Relaxed structures: I41/amd Sn(101) on P63/mcm Ti5Si3(10-11)

6 cells of Sn(101) on 2 of Ti5Si3(10-11), with [11-1] along [11-2-3]; the film is strained by +3.2% and +1.8% in the plane and −1.9% along its normal. The learned potential PET-MAD placed the film on the substrate, for up to three pairs of terminations. DFT then relaxed up to 6 Å on each side of the interface, with the rest of the substrate held and the rest of the film rigid, and the same atoms of each slab alone.

The interface (Si36Sn60Ti60), relaxed in r2SCAN+rVV10:
156
Lattice="-3.72 8.2195 0 -11.16 -8.2195 0 0 0 38.4" pbc="T T F"
Ti -7.338 -1.895 7.268
Ti -3.618 6.325 7.268
Si -5.863 -4.138 7.42
Si -2.143 4.081 7.42
Si -8.111 0.535 7.603
Si -0.671 0.535 7.603
Ti -11.04 -5.171 7.773
Ti -13.007 0.364 7.806
Ti -5.567 0.364 7.806
Ti -7.32 3.048 7.773
Si -9.711 -3.002 8.026
Si -5.991 5.218 8.026
Ti -10.183 1.747 8.625
Ti -2.743 1.747 8.625
Ti -12.053 -2.259 8.711
Ti -4.613 -2.259 8.711
Si -8.896 -5.769 9.171
Ti -7.501 -3.533 9.223
Si -5.176 2.45 9.171
Ti -3.781 4.687 9.223
Ti -9.313 -1.031 9.538
Ti -1.873 -1.031 9.538
Si -14.104 -1.088 9.633
Si -6.665 -1.088 9.633
Ti -11.154 -6.777 9.928
Si -12.604 -4.596 9.899
Ti -7.434 1.443 9.928
Si -8.884 3.623 9.899
Ti -10.226 -3.911 10.567
Ti -12.088 0.172 10.583
Ti -4.648 0.172 10.583
Ti -6.506 4.308 10.567
Si -9.695 0.898 11.148
Si -2.255 0.898 11.148
Ti -7.415 -5.131 11.218
Ti -3.695 3.089 11.218
Ti -13.006 -2.689 11.59
Si -8.235 -2.653 11.563
Ti -5.566 -2.689 11.59
Si -4.515 5.567 11.563
Ti -7.446 -0.177 11.93
Ti -3.726 8.043 11.93
Si -9.69 -6.219 11.987
Si -5.97 2.001 11.987
Ti -12.09 -5.521 12.562
Ti -10.23 -1.411 12.562
Ti -2.79 -1.411 12.562
Ti -8.37 2.698 12.562
Si -12.621 -0.679 13.137
Si -5.182 -0.683 13.142
Ti -11.164 1.511 13.251
Ti -3.726 1.51 13.251
Si -6.626 -4.235 13.54
Si -2.904 3.985 13.53
Ti -9.278 -4.283 13.617
Ti -5.555 3.934 13.614
Ti -7.449 -1.779 13.903
Ti -3.726 6.445 13.902
Si -8.894 0.406 13.981
Si -1.454 0.411 13.976
Ti -12.07 -2.996 14.539
Ti -10.223 -7.073 14.613
Ti -4.634 -2.994 14.55
Ti -6.504 1.144 14.614
Si -9.691 -2.327 15.206
Ti -11.138 -0.159 15.191
Ti -3.696 -0.161 15.194
Si -5.969 5.887 15.207
Ti -9.279 2.408 15.487
Ti -1.839 2.412 15.484
Si -8.179 -5.925 15.721
Si -4.456 2.285 15.722
Ti -7.403 -3.411 15.902
Ti -3.672 4.801 15.877
Si -13.386 -1.16 15.961
Si -5.953 -1.161 15.954
Ti -8.36 -0.464 16.519
Ti -0.915 -0.445 16.501
Ti -10.175 -4.609 16.589
Ti -6.461 3.587 16.576
Si -12.576 -3.877 17.077
Si -8.86 4.327 17.094
Ti -11.18 -1.722 17.362
Ti -3.756 -1.725 17.354
Si -10.377 0.87 17.366
Si -2.94 0.867 17.377
Ti -12.978 0.743 17.679
Ti -5.542 0.723 17.674
Si -5.217 5.505 17.777
Si -8.927 -2.722 17.877
Ti -7.33 -4.93 18.12
Ti -3.611 3.301 18.109
Ti -12.005 -6.224 18.198
Ti -8.243 1.965 18.184
Ti -13.946 -2.038 18.316
Ti -6.494 -2.03 18.321
Sn -9.728 -5.376 19.671
Sn -5.93 2.729 19.735
Sn -11.163 -8.206 20.012
Sn -12.523 -4.012 19.974
Sn -8.691 4.186 19.951
Sn -11.924 -1.021 20.063
Sn -4.422 -1.047 20.051
Sn -7.505 -0.045 20.065
Sn -10.308 1.366 20.145
Sn -2.909 1.389 20.176
Sn -4.452 5.237 20.386
Sn -7.881 -3.133 20.516
Sn -9.972 -5.405 22.83
Sn -6.446 2.873 22.815
Sn -0.34 0.195 22.929
Sn -2.084 4.265 22.875
Sn -9.172 -2.485 23.047
Sn -11.861 -1.23 22.994
Sn -4.759 -1.149 22.952
Sn -10.972 1.698 23.026
Sn -9.131 4.131 23.049
Sn -7.442 0.055 23.072
Sn -3.038 1.4 23.198
Sn -4.849 5.463 23.254
Sn -11.768 -4.586 25.438
Sn -7.428 -3.216 25.438
Sn -3.088 -1.846 25.438
Sn -13.627 -0.476 25.438
Sn -9.288 0.894 25.438
Sn -4.948 2.264 25.438
Sn -8.332 -6.104 26.035
Sn -10.192 -1.994 26.035
Sn -5.852 -0.624 26.035
Sn -1.512 0.746 26.035
Sn -7.712 3.486 26.035
Sn -3.372 4.855 26.035
Sn -10.26 -5.245 28.328
Sn -5.92 -3.876 28.328
Sn -12.12 -1.136 28.328
Sn -7.78 0.234 28.328
Sn -3.44 1.604 28.328
Sn -5.3 5.714 28.328
Sn -8.759 -2.623 28.698
Sn -4.419 -1.253 28.698
Sn -0.079 0.117 28.698
Sn -10.619 1.487 28.698
Sn -6.279 2.857 28.698
Sn -1.939 4.227 28.698
Sn -8.773 -5.906 30.974
Sn -10.633 -1.796 30.974
Sn -6.293 -0.426 30.974
Sn -1.953 0.944 30.974
Sn -8.153 3.683 30.974
Sn -3.813 5.053 30.974
Sn -11.499 -4.704 31.227
Sn -7.159 -3.335 31.227
Sn -2.819 -1.965 31.227
Sn -13.359 -0.595 31.227
Sn -9.019 0.775 31.227
Sn -4.679 2.145 31.227

The strained slab of I41/amd Sn(101) alone (Sn60), relaxed in r2SCAN+rVV10:
60
Lattice="-3.72 8.2195 0 -11.16 -8.2195 0 0 0 24" pbc="T T F"
Sn -8.587 -6 6.535
Sn -10.448 -1.891 6.534
Sn -6.107 -0.521 6.534
Sn -1.768 0.849 6.534
Sn -7.967 3.588 6.534
Sn -3.627 4.959 6.534
Sn -11.297 -4.793 6.722
Sn -6.956 -3.424 6.722
Sn -13.156 -0.683 6.722
Sn -8.817 0.686 6.723
Sn -4.478 2.057 6.721
Sn -6.336 6.165 6.721
Sn -8.784 -2.595 9
Sn -4.443 -1.225 9
Sn -0.104 0.146 9
Sn -10.644 1.517 9.001
Sn -6.304 2.886 9.001
Sn -1.963 4.256 9
Sn -9.795 -5.451 9.448
Sn -11.654 -1.34 9.448
Sn -7.314 0.029 9.448
Sn -2.975 1.4 9.447
Sn -9.174 4.139 9.448
Sn -4.834 5.509 9.447
Sn -11.735 -4.602 11.699
Sn -7.395 -3.232 11.699
Sn -3.055 -1.863 11.699
Sn -13.595 -0.493 11.699
Sn -9.255 0.877 11.699
Sn -4.915 2.247 11.699
Sn -10.159 -2.011 12.296
Sn -5.819 -0.641 12.296
Sn -1.479 0.729 12.296
Sn -12.019 2.099 12.296
Sn -7.679 3.469 12.296
Sn -3.339 4.839 12.296
Sn -10.227 -5.262 14.589
Sn -5.887 -3.892 14.589
Sn -12.088 -1.152 14.589
Sn -7.747 0.218 14.589
Sn -3.408 1.588 14.589
Sn -5.267 5.697 14.589
Sn -8.726 -2.64 14.959
Sn -4.386 -1.27 14.959
Sn -0.046 0.1 14.959
Sn -10.586 1.47 14.959
Sn -6.246 2.84 14.959
Sn -1.906 4.21 14.959
Sn -8.74 -5.923 17.235
Sn -10.6 -1.813 17.235
Sn -6.26 -0.443 17.235
Sn -1.92 0.927 17.235
Sn -8.12 3.667 17.235
Sn -3.78 5.037 17.235
Sn -11.466 -4.721 17.488
Sn -7.126 -3.351 17.488
Sn -2.786 -1.981 17.488
Sn -13.326 -0.611 17.488
Sn -8.986 0.759 17.488
Sn -4.646 2.129 17.488

The interface (Si36Sn60Ti60), relaxed in r2SCAN+rVV10:
156
Lattice="-3.72 8.2195 0 -11.16 -8.2195 0 0 0 38.4" pbc="T T F"
Ti -8.294 -4.96 7.157
Ti -4.574 3.259 7.157
Ti -7.367 -1.942 7.54
Ti -3.647 6.278 7.54
Si -5.943 -4.106 7.563
Si -2.223 4.114 7.563
Si -8.123 0.484 7.939
Si -0.683 0.484 7.939
Ti -11.091 -5.232 8.091
Ti -12.972 0.522 8.069
Ti -5.532 0.522 8.069
Ti -7.371 2.988 8.091
Si -9.675 -3.083 8.267
Si -5.955 5.137 8.267
Ti -10.226 1.768 8.905
Ti -2.786 1.768 8.905
Ti -12.088 -2.303 8.99
Ti -4.648 -2.303 8.99
Si -8.903 -5.71 9.528
Si -5.183 2.509 9.528
Ti -7.45 -3.513 9.591
Ti -3.73 4.706 9.591
Ti -9.323 -1.074 9.836
Ti -1.883 -1.073 9.836
Si -14.106 -1.054 9.883
Si -6.666 -1.054 9.883
Ti -11.154 -6.778 10.245
Ti -7.434 1.442 10.245
Si -12.607 -4.624 10.268
Si -8.887 3.596 10.268
Ti -10.24 -3.894 10.898
Ti -12.094 0.176 10.885
Ti -4.654 0.176 10.885
Ti -6.52 4.325 10.898
Si -9.701 0.892 11.453
Si -2.261 0.892 11.453
Ti -7.42 -5.13 11.572
Ti -3.7 3.089 11.572
Ti -13.015 -2.675 11.886
Si -8.245 -2.655 11.891
Ti -5.575 -2.675 11.886
Si -4.525 5.565 11.891
Ti -7.445 -0.188 12.225
Ti -3.725 8.032 12.225
Si -9.696 -6.227 12.317
Si -5.976 1.993 12.317
Ti -12.09 -5.521 12.879
Ti -10.23 -1.411 12.879
Ti -2.79 -1.411 12.879
Ti -8.37 2.698 12.879
Si -12.618 -0.688 13.443
Si -5.174 -0.694 13.461
Ti -11.165 1.5 13.577
Ti -3.718 1.493 13.577
Ti -9.301 -4.272 13.92
Si -6.629 -4.242 13.868
Ti -5.576 3.951 13.9
Si -2.907 3.971 13.863
Ti -7.457 -1.773 14.22
Ti -3.731 6.448 14.208
Si -8.9 0.416 14.3
Si -1.455 0.42 14.291
Ti -10.218 -7.107 14.884
Ti -12.092 -2.985 14.852
Ti -4.658 -2.99 14.874
Ti -6.496 1.1 14.884
Si -9.717 -2.317 15.538
Ti -11.167 -0.157 15.542
Si -5.993 5.91 15.498
Ti -3.698 -0.131 15.576
Ti -9.3 2.403 15.852
Ti -1.851 2.396 15.863
Si -8.228 -5.92 16
Si -4.499 2.31 15.982
Ti -7.423 -3.428 16.202
Ti -3.706 4.792 16.175
Si -13.418 -1.204 16.29
Si -5.976 -1.187 16.292
Ti -6.574 3.576 16.675
Ti -10.28 -4.649 16.784
Ti -8.376 -0.422 16.822
Ti -0.941 -0.432 16.791
Si -12.651 -3.853 17.424
Si -8.901 4.31 17.49
Ti -3.811 -1.716 17.7
Si -10.426 0.927 17.722
Ti -11.278 -1.663 17.765
Si -2.914 0.912 17.849
Ti -5.562 0.75 17.939
Ti -13.062 0.754 17.913
Si -9.04 -2.709 17.98
Si -5.303 5.463 17.96
Ti -7.577 -4.924 18.409
Ti -3.84 3.31 18.391
Ti -6.6 -2.104 18.666
Ti -2.93 6.136 18.657
Sn -6.652 3.009 19.512
Sn -0.671 0.252 19.626
Sn -10.156 -5.42 19.881
Sn -7.801 0.203 19.896
Sn -12.804 -4.09 20.262
Sn -4.571 -1.083 20.4
Sn -10.551 1.289 20.416
Sn -5.651 -4.077 20.47
Sn -8.685 -2.792 20.618
Sn -12.461 -0.965 20.583
Sn -5.395 5.63 20.622
Sn -3.933 1.771 20.697
Sn -1.688 0.751 22.545
Sn -8.978 -5.915 22.745
Sn -6.534 -0.427 22.694
Sn -10.628 -1.902 22.834
Sn -8.039 3.561 22.991
Sn -3.702 4.905 23.011
Sn -12.134 -4.58 23.271
Sn -3.538 -1.67 23.348
Sn -13.896 -0.464 23.259
Sn -5.335 2.305 23.329
Sn -9.743 1.028 23.437
Sn -7.769 -3.163 23.456
Sn -10.177 -5.392 25.521
Sn -5.837 -4.022 25.521
Sn -12.037 -1.283 25.521
Sn -7.697 0.087 25.521
Sn -3.357 1.457 25.521
Sn -5.217 5.567 25.521
Sn -9.273 -2.504 26.118
Sn -4.933 -1.134 26.118
Sn -0.593 0.236 26.118
Sn -11.133 1.605 26.118
Sn -6.793 2.976 26.118
Sn -2.453 4.345 26.118
Sn -11.684 -4.733 28.412
Sn -7.344 -3.363 28.412
Sn -3.004 -1.993 28.412
Sn -13.544 -0.623 28.412
Sn -9.204 0.747 28.412
Sn -4.864 2.117 28.412
Sn -8.846 -5.985 28.781
Sn -10.706 -1.875 28.781
Sn -6.366 -0.506 28.781
Sn -2.026 0.864 28.781
Sn -8.226 3.604 28.781
Sn -3.886 4.974 28.781
Sn -8.832 -2.702 31.058
Sn -4.492 -1.332 31.058
Sn -0.152 0.038 31.058
Sn -10.691 1.407 31.058
Sn -6.352 2.777 31.058
Sn -2.012 4.147 31.058
Sn -10.446 -5.274 31.31
Sn -6.106 -3.904 31.31
Sn -12.306 -1.164 31.31
Sn -7.966 0.206 31.31
Sn -3.626 1.576 31.31
Sn -5.486 5.686 31.31

The interface (Si36Sn60Ti60), relaxed in r2SCAN+rVV10:
156
Lattice="-3.72 8.2195 0 -11.16 -8.2195 0 0 0 38.4" pbc="T T F"
Ti -8.293 -4.993 7.165
Ti -4.573 3.226 7.165
Ti -10.425 -0.671 7.332
Ti -2.985 -0.671 7.332
Ti -7.326 -1.91 7.548
Ti -3.606 6.31 7.548
Si -5.96 -4.116 7.573
Si -2.24 4.103 7.573
Si -8.2 0.494 7.873
Si -0.76 0.494 7.873
Ti -11.096 -5.191 8.12
Ti -12.995 0.514 8.104
Ti -5.555 0.514 8.104
Ti -7.376 3.029 8.12
Si -9.665 -3.019 8.236
Si -5.945 5.2 8.236
Ti -10.232 1.757 8.913
Ti -2.792 1.757 8.913
Ti -12.086 -2.306 8.977
Ti -4.646 -2.306 8.977
Si -8.912 -5.717 9.551
Ti -7.469 -3.527 9.596
Si -5.192 2.502 9.551
Ti -3.749 4.692 9.596
Si -14.089 -1.083 9.926
Ti -9.303 -1.074 9.909
Si -6.649 -1.083 9.926
Ti -1.863 -1.074 9.909
Ti -11.163 -6.798 10.237
Ti -7.443 1.421 10.237
Si -12.609 -4.628 10.284
Si -8.889 3.591 10.284
Ti -10.239 -3.901 10.912
Ti -12.077 0.171 10.901
Ti -4.637 0.171 10.901
Ti -6.519 4.318 10.912
Si -9.694 0.901 11.479
Si -2.254 0.901 11.479
Ti -7.423 -5.134 11.591
Ti -3.703 3.086 11.591
Ti -13.013 -2.682 11.91
Si -8.243 -2.667 11.914
Ti -5.573 -2.682 11.91
Si -4.523 5.552 11.914
Ti -7.44 -0.198 12.232
Ti -3.72 8.021 12.232
Si -9.701 -6.239 12.33
Si -5.981 1.98 12.33
Ti -12.09 -5.521 12.899
Ti -10.23 -1.411 12.899
Ti -2.79 -1.411 12.899
Ti -8.37 2.698 12.899
Si -12.618 -0.687 13.479
Si -5.181 -0.69 13.478
Ti -11.171 1.512 13.604
Ti -3.729 1.51 13.602
Si -6.622 -4.231 13.871
Ti -5.588 3.936 13.943
Si -2.899 3.988 13.868
Ti -9.31 -4.286 13.952
Ti -7.461 -1.769 14.252
Si -8.893 0.427 14.279
Si -1.449 0.427 14.291
Ti -3.728 6.456 14.256
Ti -10.215 -7.095 14.915
Ti -12.071 -2.984 14.881
Ti -4.629 -2.985 14.871
Ti -6.498 1.124 14.904
Si -9.706 -2.341 15.595
Ti -11.142 -0.173 15.567
Ti -3.702 -0.168 15.559
Si -5.982 5.883 15.576
Ti -9.24 2.402 15.824
Ti -1.805 2.411 15.838
Si -4.484 2.288 16.044
Si -8.2 -5.93 16.053
Ti -7.44 -3.452 16.188
Ti -3.71 4.768 16.174
Si -13.386 -1.26 16.386
Si -5.952 -1.259 16.356
Ti -8.35 -0.41 16.751
Ti -0.915 -0.403 16.78
Ti -10.232 -4.617 16.94
Ti -6.529 3.59 16.902
Si -12.65 -3.782 17.34
Si -5.212 -3.788 17.311
Si -2.964 0.946 17.703
Si -10.379 0.952 17.69
Ti -11.141 -1.679 17.813
Ti -3.727 -1.676 17.768
Ti -5.628 0.747 17.882
Ti -13.029 0.76 17.913
Si -5.176 5.54 18.025
Si -8.843 -2.681 18.123
Ti -7.379 -4.919 18.449
Ti -3.679 3.314 18.426
Sn -7.909 -0.141 19.604
Sn -0.418 0.02 19.655
Sn -8.574 4.266 19.89
Sn -9.839 -5.52 19.97
Sn -12.385 -3.938 19.964
Sn -6.085 2.618 19.979
Sn -4.992 -0.995 20.228
Sn -12.464 -0.969 20.269
Sn -10.438 1.287 20.386
Sn -3.124 1.347 20.397
Sn -4.28 5.209 20.56
Sn -7.785 -3.115 20.711
Sn -0.675 0.246 22.807
Sn -6.87 2.999 22.843
Sn -10.329 -5.333 22.949
Sn -9.483 -2.407 23.044
Sn -2.457 4.35 22.983
Sn -5.242 -0.956 23.111
Sn -7.972 0.215 23.109
Sn -5.842 -3.918 23.235
Sn -12.209 -1.151 23.17
Sn -11.307 1.811 23.171
Sn -5.269 5.597 23.315
Sn -3.347 1.478 23.406
Sn -12.176 -4.467 25.533
Sn -7.837 -3.097 25.533
Sn -3.496 -1.727 25.533
Sn -14.036 -0.357 25.533
Sn -9.697 1.012 25.533
Sn -5.356 2.382 25.533
Sn -8.741 -5.986 26.13
Sn -10.601 -1.876 26.13
Sn -6.261 -0.506 26.13
Sn -1.921 0.864 26.13
Sn -8.121 3.604 26.13
Sn -3.781 4.974 26.13
Sn -10.669 -5.127 28.423
Sn -6.329 -3.757 28.423
Sn -12.529 -1.017 28.423
Sn -8.189 0.353 28.423
Sn -3.849 1.723 28.423
Sn -5.709 5.832 28.423
Sn -9.168 -2.505 28.793
Sn -4.828 -1.135 28.793
Sn -0.488 0.235 28.793
Sn -11.028 1.605 28.793
Sn -6.688 2.975 28.793
Sn -2.348 4.345 28.793
Sn -9.182 -5.787 31.069
Sn -11.042 -1.678 31.069
Sn -6.702 -0.308 31.069
Sn -2.362 1.062 31.069
Sn -8.562 3.802 31.069
Sn -4.222 5.172 31.069
Sn -11.908 -4.586 31.322
Sn -7.568 -3.216 31.322
Sn -3.228 -1.846 31.322
Sn -13.768 -0.476 31.322
Sn -9.428 0.894 31.322
Sn -5.088 2.264 31.322
